Relaxed point defects in Ni2GaAl (Fm-3m)

Each is one defect in a periodic cell, named by the atoms that it adds and removes. Nearby atoms may have rearranged, and its site needn't be the most stable one. Unless it was free, the lattice is the bulk crystal's, which may come from another functional.

One interstitial C atom (Al4CGa4Ni8), relaxed in r2SCAN with the lattice free:
17
Lattice="-0.0001 0 -5.5206 6.5345 -0.0004 -0.0001 -0.0003 -5.5206 0" pbc="T T T"
Ni 1.641 -4.167 -4.155
Ni 1.641 -1.384 -4.155
Ni 4.9 -4.101 -4.089
Ni 4.9 -1.45 -4.089
Ga 0.068 -2.775 -2.763
Al 3.215 -2.775 -2.763
Ga 3.325 -0.015 -2.763
Al 6.494 -0.015 -2.763
Ni 1.641 -4.167 -1.372
Ni 4.9 -4.101 -1.438
Ni 1.641 -1.384 -1.372
Ni 4.9 -1.45 -1.438
Ga 3.325 -2.775 -0.003
Al 6.494 -2.775 -0.003
C 1.64 -0.015 -0.003
Al 3.566 -0.015 -0.003
Ga 6.217 -0.015 -0.003
